Relaxed crystal structures

Sc4N2S3 (C2/m), relaxed in r2SCAN:
{"group": "C2/m", "cell": {"a": 12.093, "b": 3.582, "c": 9.159, "beta": 127.74}, "sites": [["Sc", "4i", 0.2342, 0, 0.3509], ["Sc", "4i", 0.4383, 0, 0.1515], ["N", "4i", 0.3598, 0, 0.6346], ["S", "2a", 0, 0, 0], ["S", "4i", 0.1745, 0, 0.7807]]}

Nd4N2S3 (C2/m), relaxed in r2SCAN:
{"group": "C2/m", "cell": {"a": 13.47, "b": 3.994, "c": 10.319, "beta": 129.12}, "sites": [["Nd", "4i", 0.2459, 0, 0.3536], ["Nd", "4i", 0.4368, 0, 0.1434], ["N", "4i", 0.3532, 0, 0.6403], ["S", "2a", 0, 0, 0], ["S", "4i", 0.1682, 0, 0.7802]]}

La2O2Te (I4/mmm), relaxed in r2SCAN:
{"group": "I4/mmm", "cell": {"a": 4.131, "c": 13.15}, "sites": [["La", "4e", 0, 0, 0.3408], ["O", "4d", 0, 0.5, 0.25], ["Te", "2a", 0, 0, 0]]}
